Relaxed surfaces of MgNi3O4 (Pm-3m)

Miller indices refer to the conventional cell with roughly a = 4.2 Å. A slab's termination, or an adsorbate's site, needn't be the most stable one. Unless it was free, the lattice is the bulk crystal's, which may come from another functional.

A (100) slab (6 Mg, 18 Ni and 24 O atoms), relaxed in r2SCAN+U with the first 16 atoms held:
48
Lattice="5.915 0 0 0 5.9192 0 0 0 24.7801" pbc="T T F"
O 2.947 0 11.344
O 5.904 0 11.344
Ni 1.468 1.48 11.344
Ni 4.426 1.48 11.344
O 2.947 2.96 11.344
O 5.904 2.96 11.344
Ni 1.468 4.439 11.344
Ni 4.426 4.439 11.344
Ni 2.945 0 13.436
Mg 5.902 0 13.436
O 1.466 1.48 13.436
O 4.424 1.48 13.436
Mg 2.945 2.96 13.436
Ni 5.902 2.96 13.436
O 1.466 4.439 13.436
O 4.424 4.439 13.436
O 2.953 0 7.17
O 5.909 0 7.168
Ni 1.474 1.478 7.188
Ni 4.432 1.481 7.188
O 2.952 2.96 7.168
O 5.911 2.96 7.17
Ni 1.474 4.441 7.188
Ni 4.432 4.438 7.188
Ni 2.948 0 9.24
Ni 5.905 2.96 9.24
Mg 5.906 0 9.25
O 1.469 1.48 9.255
O 4.427 1.479 9.255
Mg 2.948 2.96 9.25
O 1.469 4.439 9.255
O 4.427 4.44 9.255
O 2.944 0 15.531
O 5.9 0 15.515
Ni 1.464 1.48 15.537
Ni 4.422 1.48 15.537
O 2.943 2.96 15.515
O 5.902 2.96 15.531
Ni 1.464 4.44 15.537
Ni 4.422 4.439 15.537
Ni 2.937 0 17.588
Mg 5.897 0 17.573
O 1.46 1.48 17.629
O 4.418 1.479 17.629
Mg 2.94 2.96 17.573
Ni 5.894 2.96 17.588
O 1.46 4.439 17.629
O 4.418 4.44 17.629
